Relaxed structures from a DFT study of interstitial H at the coherent twin boundary on (111) in C (Fd-3m)

They can include metastable forms and reference structures, such as a clean host or a free molecule. Learned potentials proposed many of the starting structures, and made any amorphous part.

A guest at one site (C432H, charge +1), relaxed in r2SCAN:
433
Lattice="7.5515 -4.3599 0 0 8.7197 0 0 0 37.0507" pbc="T T T"
C 3.775 -2.172 1.508
C 6.292 -2.172 1.508
C 0 0.008 1.508
C 2.517 0.008 1.508
C 5.034 0.008 1.508
C 7.551 0.008 1.508
C 1.258 2.188 1.508
C 3.775 2.188 1.508
C 6.292 2.188 1.508
C 2.517 4.369 1.508
C 5.034 4.368 1.508
C 1.258 6.548 1.508
C 5.034 -2.898 2.021
C 1.258 -0.718 2.022
C 3.775 -0.718 2.022
C 6.292 -0.718 2.021
C 0 1.462 2.021
C 2.517 1.462 2.021
C 5.034 1.462 2.021
C 1.258 3.642 2.021
C 3.775 3.642 2.021
C 6.293 3.642 2.021
C -0.001 5.822 2.021
C 2.517 5.822 2.022
C 5.034 -2.897 3.563
C 1.258 -0.717 3.563
C 3.775 -0.717 3.563
C 6.291 -0.717 3.561
C 0 1.463 3.562
C 2.517 1.463 3.562
C 5.034 1.463 3.562
C 7.551 1.463 3.563
C 1.257 3.644 3.561
C 3.776 3.644 3.561
C 6.294 3.643 3.561
C 2.517 5.824 3.564
C 6.294 -3.623 4.076
C 2.517 -1.442 4.078
C 5.033 -1.444 4.076
C 7.549 -1.442 4.073
C 1.259 0.736 4.076
C 3.775 0.736 4.076
C 6.291 0.736 4.076
C 2.517 2.918 4.073
C 5.036 2.917 4.073
C 1.258 5.097 4.076
C 3.776 5.097 4.075
C 0 7.276 4.076
C 6.294 -3.623 5.617
C 2.517 -1.442 5.623
C 5.033 -1.444 5.618
C 7.547 -1.44 5.611
C 1.257 0.738 5.618
C 3.776 0.738 5.619
C 6.291 0.737 5.618
C 2.516 2.92 5.611
C 5.037 2.919 5.612
C 1.257 5.098 5.617
C 3.776 5.097 5.616
C 0 7.276 5.618
C 3.775 -2.17 6.132
C 6.292 -2.17 6.13
C 0.001 0.009 6.133
C 2.517 0.016 6.138
C 5.032 0.008 6.134
C 7.549 0.012 6.129
C 1.253 2.196 6.12
C 3.78 2.196 6.12
C 6.292 2.19 6.131
C 2.517 4.372 6.128
C 5.037 4.372 6.128
C 1.258 6.55 6.133
C 3.774 -2.175 7.673
C 6.293 -2.171 7.672
C 0.001 0.007 7.676
C 2.515 0.018 7.689
C 5.033 0.006 7.677
C 7.547 0.014 7.669
C 1.244 2.208 7.651
C 3.786 2.208 7.652
C 6.292 2.189 7.672
C 2.517 4.373 7.668
C 5.039 4.373 7.668
C 1.259 6.547 7.674
C 2.512 1.522 8.148
C 5.038 -2.899 8.191
C 1.261 -0.72 8.198
C 3.774 -0.727 8.198
C 6.292 -0.719 8.192
C 0 1.461 8.187
C 5.031 1.461 8.187
C 7.548 1.462 8.191
C 6.294 3.64 8.192
C 1.25 3.653 8.183
C 3.784 3.656 8.183
C 2.516 5.818 8.191
H 2.843 0.634 9.747
C 2.514 1.708 9.674
C 3.8 -0.8 9.776
C 6.291 -0.729 9.759
C 7.539 1.444 9.759
C 0.005 1.451 9.753
C 5.024 1.456 9.752
C 6.296 3.63 9.759
C 1.246 3.657 9.753
C 3.793 3.67 9.753
C 2.516 5.8 9.76
C 5.051 5.801 9.759
C 1.241 7.954 9.769
C 6.298 -2.183 10.28
C 5.03 -0.009 10.288
C 7.541 0.001 10.281
C 1.244 2.203 10.278
C 3.792 2.236 10.274
C 6.289 2.176 10.28
C 2.516 4.364 10.279
C 5.05 4.364 10.28
C 1.245 6.505 10.287
C 3.793 6.491 10.289
C 0.002 8.715 10.285
C 2.505 -0.253 10.376
C 6.296 -2.189 11.822
C 2.516 -0.03 11.848
C 5.035 -0.009 11.824
C 7.549 -0.009 11.823
C 1.263 2.174 11.822
C 3.77 2.181 11.819
C 6.29 2.171 11.821
C 2.516 4.354 11.823
C 5.038 4.352 11.823
C 7.55 4.351 11.824
C 1.252 6.52 11.83
C 3.782 6.517 11.831
C 5.036 -1.465 12.339
C 1.255 0.715 12.335
C 3.778 0.717 12.33
C 6.292 0.718 12.338
C 0 2.898 12.337
C 2.516 2.901 12.338
C 5.035 2.899 12.337
C 7.549 2.896 12.339
C 1.255 5.073 12.342
C 3.779 5.072 12.343
C 6.294 5.079 12.339
C 2.517 7.23 12.358
C 5.035 -1.463 13.88
C 1.259 0.717 13.879
C 3.774 0.718 13.877
C 6.292 0.717 13.879
C 0.001 2.897 13.879
C 2.517 2.898 13.88
C 5.033 2.897 13.879
C 7.55 2.897 13.88
C 1.257 5.075 13.882
C 3.776 5.074 13.883
C 6.293 5.077 13.88
C 2.517 7.25 13.889
C 3.776 -0.737 14.393
C 6.293 -0.736 14.393
C 0 1.444 14.393
C 2.517 1.445 14.392
C 5.034 1.444 14.391
C 7.55 1.444 14.394
C 1.258 3.623 14.394
C 3.776 3.623 14.395
C 6.292 3.624 14.393
C 2.517 5.799 14.399
C 5.035 5.803 14.394
C 1.257 7.982 14.394
C 3.776 -0.735 15.935
C 6.293 -0.735 15.934
C 0 1.445 15.934
C 2.517 1.445 15.934
C 5.033 1.445 15.934
C 7.551 1.445 15.935
C 1.258 3.624 15.935
C 3.775 3.624 15.936
C 6.292 3.625 15.934
C 2.517 5.803 15.937
C 5.034 5.805 15.935
C 1.258 7.985 15.935
C 6.293 -2.188 16.448
C 2.517 -0.008 16.448
C 5.034 -0.008 16.448
C 1.258 2.171 16.448
C 3.775 2.171 16.448
C 6.292 2.172 16.448
C 0 4.351 16.448
C 2.517 4.35 16.45
C 5.034 4.351 16.448
C 1.258 6.531 16.448
C 3.776 6.531 16.448
C -0.001 8.711 16.448
C 6.293 -2.187 17.989
C 2.517 -0.007 17.989
C 5.034 -0.007 17.989
C 1.258 2.172 17.989
C 3.775 2.172 17.989
C 6.292 2.173 17.989
C 0 4.353 17.989
C 2.517 4.352 17.99
C 5.034 4.353 17.989
C 1.258 6.533 17.989
C 3.776 6.533 17.989
C 0 8.713 17.989
C 5.034 -1.46 18.502
C 1.258 0.72 18.502
C 3.775 0.72 18.502
C 6.292 0.72 18.502
C 0 2.9 18.502
C 2.517 2.899 18.503
C 5.034 2.9 18.502
C 1.258 5.08 18.503
C 3.775 5.08 18.502
C 6.293 5.08 18.502
C -0.001 7.26 18.502
C 2.517 7.26 18.502
C 5.034 -1.459 20.043
C 1.258 0.721 20.043
C 3.775 0.721 20.043
C 6.292 0.721 20.043
C 0 2.901 20.043
C 2.517 2.901 20.043
C 5.034 2.901 20.043
C 1.258 5.081 20.043
C 3.775 5.081 20.043
C 6.293 5.081 20.043
C 0 7.261 20.043
C 2.517 7.261 20.043
C 3.775 -0.732 20.556
C 6.293 -0.732 20.556
C 0 1.448 20.556
C 2.517 1.448 20.557
C 5.034 1.448 20.556
C 1.258 3.628 20.557
C 3.775 3.628 20.557
C 6.292 3.628 20.556
C 0 5.808 20.556
C 2.517 5.808 20.556
C 5.034 5.808 20.556
C 1.258 7.988 20.556
C 3.775 -0.731 22.097
C 6.293 -0.731 22.097
C 0 1.449 22.097
C 2.517 1.449 22.097
C 5.034 1.449 22.097
C 1.258 3.629 22.097
C 3.775 3.629 22.097
C 6.292 3.629 22.097
C 0 5.809 22.097
C 2.517 5.809 22.097
C 5.034 5.809 22.097
C 1.258 7.989 22.097
C 6.293 -2.184 22.611
C 2.517 -0.004 22.611
C 5.034 -0.004 22.611
C 1.258 2.176 22.611
C 3.775 2.176 22.611
C 6.292 2.176 22.611
C 0 4.356 22.611
C 2.517 4.356 22.611
C 5.034 4.356 22.611
C 1.258 6.536 22.611
C 3.775 6.536 22.611
C 0 8.716 22.611
C 6.293 -2.183 24.151
C 2.517 -0.003 24.151
C 5.034 -0.003 24.151
C 1.258 2.177 24.151
C 3.775 2.177 24.151
C 6.292 2.177 24.151
C 0 4.357 24.151
C 2.517 4.357 24.151
C 5.034 4.357 24.151
C 1.258 6.537 24.151
C 3.775 6.537 24.151
C 0 8.717 24.151
C 5.034 -1.456 24.665
C 1.258 0.724 24.665
C 3.775 0.724 24.665
C 6.292 0.724 24.665
C 0 2.904 24.665
C 2.517 2.904 24.665
C 5.034 2.904 24.665
C 1.258 5.084 24.665
C 3.775 5.084 24.665
C 6.292 5.084 24.665
C 0 7.264 24.665
C 2.517 7.264 24.665
C 5.034 -1.454 26.204
C 1.258 0.726 26.204
C 3.775 0.726 26.204
C 6.292 0.726 26.204
C 0 2.905 26.204
C 2.517 2.905 26.204
C 5.034 2.905 26.204
C 1.258 5.085 26.204
C 3.775 5.085 26.204
C 6.292 5.085 26.204
C 0 7.265 26.204
C 2.517 7.265 26.204
C 3.775 -0.727 26.721
C 6.292 -0.727 26.721
C 0 1.453 26.721
C 2.517 1.453 26.721
C 5.034 1.453 26.721
C 1.258 3.632 26.721
C 3.775 3.632 26.721
C 6.292 3.632 26.721
C 0 5.812 26.721
C 2.517 5.812 26.721
C 5.034 5.812 26.721
C 1.258 7.992 26.721
C 5.034 -2.906 28.286
C 1.258 -0.726 28.286
C 3.775 -0.726 28.286
C 6.292 -0.726 28.286
C 0 1.454 28.286
C 2.517 1.454 28.286
C 5.034 1.454 28.286
C 1.258 3.634 28.286
C 3.775 3.634 28.286
C 6.292 3.634 28.286
C 0 5.814 28.286
C 2.517 5.814 28.286
C 6.292 -3.632 28.803
C 2.517 -1.452 28.803
C 5.034 -1.452 28.803
C 1.258 0.728 28.803
C 3.775 0.728 28.803
C 6.292 0.728 28.803
C 0 2.908 28.803
C 2.517 2.908 28.803
C 5.034 2.908 28.803
C 1.258 5.087 28.803
C 3.775 5.087 28.803
C 0 7.267 28.803
C 6.292 -3.631 30.342
C 2.517 -1.451 30.342
C 5.034 -1.451 30.342
C 1.258 0.729 30.342
C 3.775 0.729 30.342
C 6.292 0.729 30.342
C 0 2.909 30.342
C 2.517 2.909 30.342
C 5.034 2.909 30.342
C 1.258 5.089 30.342
C 3.775 5.089 30.342
C 0 7.269 30.342
C 3.775 -2.177 30.856
C 6.292 -2.177 30.856
C 0 0.002 30.856
C 2.517 0.003 30.856
C 5.034 0.002 30.856
C 1.258 2.182 30.856
C 3.775 2.182 30.856
C 6.292 2.182 30.856
C 0 4.362 30.856
C 2.517 4.362 30.856
C 5.034 4.362 30.856
C 1.258 6.542 30.856
C 3.775 -2.176 32.396
C 6.292 -2.176 32.396
C 0 0.004 32.396
C 2.517 0.004 32.396
C 5.034 0.004 32.396
C 1.258 2.184 32.396
C 3.775 2.184 32.396
C 6.292 2.184 32.396
C 0 4.364 32.396
C 2.517 4.364 32.396
C 5.034 4.364 32.396
C 1.258 6.543 32.396
C 5.034 -2.903 32.91
C 1.258 -0.723 32.91
C 3.775 -0.723 32.91
C 6.292 -0.723 32.91
C 0 1.457 32.909
C 2.517 1.457 32.909
C 5.034 1.457 32.909
C 1.258 3.637 32.91
C 3.775 3.637 32.91
C 6.292 3.637 32.91
C 0 5.817 32.91
C 2.517 5.817 32.91
C 5.034 -2.901 34.45
C 1.258 -0.721 34.45
C 3.775 -0.721 34.45
C 6.292 -0.721 34.45
C 0 1.459 34.45
C 2.517 1.459 34.45
C 5.034 1.459 34.45
C 1.258 3.638 34.45
C 3.775 3.638 34.45
C 6.292 3.638 34.45
C 0 5.818 34.45
C 2.517 5.818 34.45
C 6.293 -3.628 34.964
C 2.517 -1.448 34.964
C 5.034 -1.448 34.964
C 1.258 0.732 34.964
C 3.775 0.732 34.964
C 6.292 0.732 34.964
C 0 2.912 34.964
C 2.517 2.912 34.964
C 5.034 2.912 34.964
C 1.258 5.092 34.964
C 3.775 5.092 34.964
C 0 7.272 34.964
C 6.293 -3.626 36.504
C 2.517 -1.447 36.505
C 5.034 -1.447 36.505
C 1.258 0.733 36.505
C 3.775 0.733 36.504
C 6.292 0.733 36.504
C 0 2.913 36.505
C 2.517 2.913 36.505
C 5.034 2.913 36.505
C 1.258 5.093 36.505
C 3.775 5.093 36.505
C 0 7.273 36.505
C 3.775 -2.173 37.018
C 6.292 -2.173 37.018
C 0 0.007 37.018
C 2.517 0.007 37.018
C 5.034 0.007 37.018
C 1.258 2.187 37.018
C 3.775 2.187 37.018
C 6.292 2.187 37.018
C -0.001 4.367 37.018
C 2.517 4.367 37.018
C 5.034 4.367 37.018
C 1.258 6.547 37.018

A guest at one site (C432H, charge +1), relaxed in r2SCAN:
433
Lattice="7.5515 -4.3599 0 0 8.7197 0 0 0 37.0507" pbc="T T T"
C 6.292 -2.189 1.507
C 2.517 -0.009 1.508
C 5.034 -0.009 1.507
C 1.258 2.171 1.507
C 3.775 2.171 1.508
C 6.292 2.171 1.507
C -0.001 4.35 1.506
C 2.517 4.351 1.507
C 5.033 4.351 1.508
C 1.258 6.531 1.507
C 3.775 6.531 1.508
C -0.001 8.711 1.508
C 7.551 -2.915 2.021
C 3.775 -0.735 2.021
C 6.292 -0.736 2.02
C 2.516 1.444 2.021
C 5.033 1.444 2.02
C 1.258 3.624 2.02
C 3.775 3.624 2.021
C 6.292 3.625 2.021
C -0.001 5.803 2.018
C 2.517 5.804 2.02
C 5.034 5.804 2.022
C 1.258 7.984 2.02
C 3.775 -0.736 3.562
C 6.292 -0.737 3.561
C -0.001 1.444 3.564
C 2.516 1.444 3.563
C 5.033 1.443 3.561
C 1.258 3.623 3.561
C 3.775 3.624 3.563
C 6.291 3.623 3.562
C -0.001 5.798 3.557
C 2.517 5.803 3.561
C 5.034 5.804 3.564
C 1.259 7.982 3.561
C 5.034 -1.463 4.077
C 1.257 0.717 4.076
C 3.774 0.717 4.076
C 6.291 0.714 4.072
C -0.001 2.898 4.075
C 2.516 2.897 4.076
C 5.032 2.896 4.075
C 7.551 2.89 4.066
C 1.259 5.075 4.073
C 3.776 5.077 4.076
C 6.293 5.078 4.078
C 2.518 7.256 4.075
C 5.033 -1.461 5.619
C 1.261 0.715 5.62
C 3.774 0.718 5.616
C 6.289 0.711 5.612
C 0 2.901 5.618
C 2.516 2.897 5.619
C 5.031 2.895 5.616
C 1.261 5.072 5.614
C 3.776 5.078 5.617
C 6.289 5.077 5.625
C -0.001 7.23 5.597
C 2.519 7.255 5.617
C 6.297 -2.179 6.137
C 2.518 -0.009 6.132
C 5.029 -0.008 6.132
C 1.253 2.174 6.134
C 3.772 2.171 6.134
C 6.286 2.157 6.124
C 0 4.354 6.133
C 2.519 4.351 6.133
C 5.032 4.35 6.132
C 1.264 6.52 6.126
C 3.778 6.531 6.134
C 0 8.689 6.107
C 0.011 8.467 7.579
C 6.276 -2.124 7.682
C 2.515 -0.005 7.67
C 5.018 0.004 7.675
C 6.275 2.131 7.667
C 1.272 2.203 7.678
C 3.77 2.177 7.675
C 0 4.364 7.677
C 2.527 4.36 7.675
C 5.038 4.351 7.668
C 1.271 6.504 7.669
C 3.779 6.535 7.676
H 7.223 -3.726 8.207
C 5.043 -2.904 8.203
C 3.771 -0.73 8.197
C 6.274 -0.689 8.203
C 5.016 1.441 8.196
C 2.511 1.451 8.203
C 3.777 3.631 8.196
C 6.268 3.56 8.18
C 1.27 3.656 8.202
C 0 5.8 8.195
C 2.528 5.804 8.197
C 1.275 7.954 8.186
C 0.002 1.708 8.281
C 5.036 -2.899 9.768
C 1.255 -0.721 9.758
C 3.774 -0.72 9.764
C 6.284 -0.704 9.773
C 0.004 1.522 9.808
C 2.516 1.461 9.769
C 5.029 1.46 9.765
C 3.775 3.64 9.763
C 6.293 3.632 9.757
C 1.266 3.653 9.772
C 0 5.818 9.765
C 2.52 5.821 9.764
C 3.775 -2.171 10.284
C 6.281 -2.152 10.304
C 0.001 0.018 10.266
C 2.515 0.007 10.28
C 5.028 0.013 10.288
C 1.272 2.207 10.305
C 3.775 2.189 10.284
C 6.294 2.184 10.283
C -0.001 4.373 10.288
C 2.521 4.373 10.286
C 5.035 4.366 10.278
C 1.257 6.547 10.281
C 7.55 -4.344 11.818
C 3.775 -2.17 11.825
C 6.288 -2.164 11.835
C 2.515 0.009 11.822
C 5.031 0.012 11.827
C 1.263 2.196 11.836
C 3.775 2.19 11.825
C 6.292 2.189 11.823
C 0 4.372 11.827
C 2.519 4.371 11.826
C 5.036 4.368 11.822
C 1.258 6.55 11.822
C 6.291 -3.622 12.337
C 2.516 -1.444 12.337
C 5.03 -1.441 12.344
C 1.259 0.738 12.337
C 3.774 0.737 12.338
C 6.292 0.737 12.339
C 0 2.92 12.344
C 2.52 2.919 12.344
C 5.035 2.916 12.337
C 1.259 5.098 12.339
C 3.777 5.097 12.338
C -0.001 7.278 12.333
C 6.293 -3.624 13.879
C 2.516 -1.444 13.879
C 5.032 -1.443 13.882
C 1.258 0.736 13.879
C 3.774 0.736 13.88
C 6.292 0.737 13.88
C -0.001 2.917 13.883
C 2.518 2.917 13.882
C 5.034 2.916 13.879
C 1.258 5.097 13.88
C 3.776 5.096 13.879
C -0.001 7.278 13.877
C 5.034 -2.897 14.393
C 1.258 -0.717 14.392
C 3.774 -0.717 14.394
C 6.292 -0.717 14.395
C -0.001 1.463 14.393
C 2.516 1.463 14.393
C 5.033 1.463 14.393
C 1.259 3.643 14.394
C 3.776 3.643 14.394
C 6.292 3.643 14.392
C -0.001 5.823 14.392
C 2.517 5.823 14.393
C 5.034 -2.898 15.934
C 1.258 -0.718 15.934
C 3.774 -0.718 15.935
C 6.292 -0.718 15.935
C -0.001 1.461 15.934
C 2.516 1.462 15.934
C 5.033 1.462 15.934
C 1.258 3.642 15.935
C 3.776 3.642 15.935
C 6.293 3.642 15.934
C -0.001 5.822 15.933
C 2.517 5.822 15.934
C 3.775 -2.172 16.447
C 6.292 -2.172 16.447
C -0.001 0.008 16.447
C 2.516 0.008 16.448
C 5.033 0.008 16.448
C 1.258 2.188 16.447
C 3.775 2.188 16.447
C 6.292 2.188 16.447
C -0.001 4.368 16.447
C 2.517 4.368 16.448
C 5.034 4.368 16.448
C 1.258 6.548 16.447
C 3.775 -2.173 17.988
C 6.292 -2.173 17.988
C -0.001 0.007 17.988
C 2.516 0.007 17.988
C 5.034 0.007 17.988
C 1.258 2.187 17.988
C 3.775 2.187 17.988
C 6.292 2.187 17.988
C -0.001 4.367 17.988
C 2.517 4.367 17.988
C 5.034 4.367 17.988
C 1.258 6.547 17.988
C 6.292 -3.627 18.502
C 2.516 -1.447 18.502
C 5.034 -1.447 18.502
C 1.258 0.733 18.502
C 3.775 0.733 18.502
C 6.292 0.733 18.502
C -0.001 2.913 18.502
C 2.517 2.913 18.502
C 5.034 2.913 18.502
C 1.258 5.093 18.502
C 3.775 5.093 18.502
C -0.001 7.273 18.501
C 6.292 -3.628 20.043
C 2.517 -1.448 20.043
C 5.034 -1.448 20.043
C 1.258 0.732 20.043
C 3.775 0.732 20.043
C 6.292 0.732 20.043
C -0.001 2.912 20.043
C 2.517 2.912 20.043
C 5.034 2.912 20.043
C 1.258 5.092 20.043
C 3.775 5.092 20.043
C -0.001 7.272 20.042
C 5.034 -2.902 20.556
C 1.258 -0.722 20.556
C 3.775 -0.722 20.556
C 6.292 -0.722 20.556
C -0.001 1.458 20.556
C 2.516 1.458 20.556
C 5.034 1.458 20.556
C 1.258 3.638 20.556
C 3.775 3.638 20.556
C 6.292 3.638 20.556
C -0.001 5.818 20.556
C 2.517 5.818 20.556
C 5.034 -2.903 22.097
C 1.258 -0.723 22.097
C 3.775 -0.723 22.097
C 6.292 -0.723 22.097
C -0.001 1.457 22.097
C 2.516 1.457 22.097
C 5.034 1.457 22.097
C 1.258 3.637 22.097
C 3.775 3.637 22.097
C 6.292 3.637 22.097
C -0.001 5.817 22.097
C 2.517 5.817 22.097
C 3.775 -2.176 22.61
C 6.292 -2.176 22.61
C -0.001 0.003 22.61
C 2.516 0.003 22.61
C 5.034 0.003 22.61
C 1.258 2.183 22.61
C 3.775 2.183 22.61
C 6.292 2.183 22.61
C -0.001 4.363 22.61
C 2.517 4.363 22.61
C 5.034 4.363 22.61
C 1.258 6.543 22.61
C 3.775 -2.178 24.151
C 6.292 -2.178 24.151
C -0.001 0.002 24.151
C 2.516 0.002 24.151
C 5.034 0.002 24.151
C 1.258 2.182 24.151
C 3.775 2.182 24.151
C 6.292 2.182 24.151
C -0.001 4.362 24.151
C 2.517 4.362 24.151
C 5.034 4.362 24.151
C 1.258 6.542 24.151
C 6.292 -3.631 24.664
C 2.516 -1.451 24.664
C 5.034 -1.451 24.664
C 1.258 0.729 24.664
C 3.775 0.729 24.664
C 6.292 0.729 24.664
C -0.001 2.909 24.664
C 2.516 2.909 24.664
C 5.034 2.909 24.664
C 1.258 5.088 24.664
C 3.775 5.088 24.664
C -0.001 7.268 24.664
C 6.292 -3.632 26.203
C 2.516 -1.453 26.203
C 5.034 -1.453 26.203
C 1.258 0.727 26.203
C 3.775 0.727 26.203
C 6.292 0.727 26.203
C -0.001 2.907 26.203
C 2.516 2.907 26.203
C 5.034 2.907 26.203
C 1.258 5.087 26.203
C 3.775 5.087 26.203
C -0.001 7.267 26.203
C 5.034 -2.906 26.72
C 1.258 -0.726 26.72
C 3.775 -0.726 26.72
C 6.292 -0.726 26.72
C -0.001 1.454 26.72
C 2.516 1.454 26.72
C 5.034 1.454 26.72
C 1.258 3.634 26.72
C 3.775 3.634 26.72
C 6.292 3.634 26.72
C -0.001 5.814 26.72
C 2.516 5.814 26.72
C 3.775 -0.728 28.285
C 6.292 -0.728 28.285
C -0.001 1.452 28.285
C 2.516 1.452 28.285
C 5.034 1.452 28.285
C 1.258 3.632 28.285
C 3.775 3.632 28.285
C 6.292 3.632 28.285
C -0.001 5.812 28.285
C 2.516 5.812 28.285
C 5.034 5.812 28.285
C 1.258 7.992 28.285
C 5.034 -1.455 28.802
C 1.258 0.725 28.802
C 3.775 0.725 28.802
C 6.292 0.725 28.802
C -0.001 2.905 28.802
C 2.516 2.905 28.802
C 5.034 2.905 28.802
C 1.258 5.085 28.802
C 3.775 5.085 28.802
C 6.292 5.085 28.802
C -0.001 7.265 28.802
C 2.516 7.265 28.802
C 5.034 -1.456 30.341
C 1.258 0.724 30.341
C 3.775 0.724 30.341
C 6.292 0.724 30.341
C -0.001 2.904 30.341
C 2.516 2.904 30.341
C 5.034 2.904 30.341
C 1.258 5.084 30.341
C 3.775 5.084 30.341
C 6.292 5.084 30.341
C -0.001 7.264 30.341
C 2.516 7.264 30.341
C 6.292 -2.183 30.855
C 2.516 -0.003 30.855
C 5.034 -0.003 30.855
C 1.258 2.177 30.855
C 3.775 2.177 30.855
C 6.292 2.177 30.855
C -0.001 4.357 30.855
C 2.516 4.357 30.855
C 5.034 4.357 30.855
C 1.258 6.537 30.855
C 3.775 6.537 30.855
C -0.001 8.717 30.855
C 6.292 -2.184 32.395
C 2.516 -0.004 32.395
C 5.034 -0.004 32.395
C 1.258 2.176 32.395
C 3.775 2.176 32.395
C 6.292 2.176 32.395
C -0.001 4.356 32.395
C 2.516 4.356 32.395
C 5.034 4.356 32.395
C 1.258 6.536 32.395
C 3.775 6.536 32.395
C -0.001 8.716 32.395
C 3.775 -0.731 32.909
C 6.292 -0.731 32.909
C -0.001 1.449 32.909
C 2.516 1.449 32.909
C 5.034 1.449 32.909
C 1.258 3.629 32.909
C 3.775 3.629 32.909
C 6.292 3.629 32.909
C -0.001 5.809 32.909
C 2.516 5.809 32.909
C 5.034 5.809 32.909
C 1.258 7.989 32.909
C 3.775 -0.732 34.45
C 6.292 -0.732 34.45
C -0.001 1.448 34.45
C 2.516 1.448 34.45
C 5.034 1.448 34.45
C 1.258 3.628 34.45
C 3.775 3.628 34.45
C 6.292 3.628 34.45
C -0.001 5.808 34.45
C 2.517 5.808 34.45
C 5.034 5.808 34.45
C 1.258 7.987 34.45
C 5.034 -1.459 34.963
C 1.258 0.721 34.963
C 3.775 0.721 34.963
C 6.292 0.721 34.963
C -0.001 2.9 34.963
C 2.516 2.901 34.963
C 5.034 2.901 34.963
C 1.258 5.081 34.963
C 3.775 5.081 34.963
C 6.292 5.08 34.963
C -0.001 7.261 34.963
C 2.517 7.26 34.963
C 5.034 -1.46 36.504
C 1.258 0.719 36.504
C 3.775 0.72 36.504
C 6.292 0.719 36.504
C -0.001 2.899 36.503
C 2.516 2.899 36.504
C 5.033 2.9 36.504
C 1.258 5.079 36.504
C 3.775 5.079 36.504
C 6.292 5.079 36.504
C -0.001 7.259 36.504
C 2.517 7.259 36.504
C 6.292 -2.188 37.017
C 2.517 -0.007 37.017
C 5.034 -0.007 37.017
C 1.258 2.172 37.017
C 3.775 2.173 37.017
C 6.292 2.173 37.017
C -0.001 4.352 37.016
C 2.517 4.352 37.017
C 5.034 4.352 37.017
C 1.258 6.532 37.017
C 3.775 6.532 37.017
C -0.001 8.712 37.017
